Relaxed structures: Fm-3m VN(100) on P4mm BaTiO3(100)

2 cells of VN(100) on 1 of BaTiO3(100), with [010] along [010]; the film is strained by −1.5% and −3.0% in the plane and +1.5% along its normal. The learned potential PET-MAD placed the film on the substrate, for up to three pairs of terminations. DFT then relaxed up to 6 Å on each side of the interface, with the rest of the substrate held and the rest of the film rigid, and the same atoms of each slab alone.

The strained slab of Fm-3m VN(100) alone (12 N and 12 V atoms), relaxed in r2SCAN+rVV10:
24
Lattice="3.9762 0 0 0 4.0379 0 0 0 24" pbc="T T F"
N 2.08 1.969 6.666
N 0.093 4.019 6.665
V 0.091 2.017 6.971
V 2.082 3.973 6.968
V 2.083 2.083 8.776
V 0.082 3.898 8.774
N 2.072 0.037 8.905
N 0.093 1.906 8.907
N 2.08 2.034 10.919
N 0.087 3.947 10.92
V 2.075 0.047 11.074
V 0.093 1.897 11.073
N 0.093 1.98 13.027
V 2.082 1.98 13.027
V 0.093 3.999 13.027
N 2.082 3.999 13.027
N 2.084 1.975 15.078
N 0.096 3.994 15.078
V 0.095 1.975 15.226
V 2.083 3.994 15.226
V 2.081 1.984 17.029
V 0.093 4.003 17.029
N 0.096 1.985 17.304
N 2.084 4.004 17.304
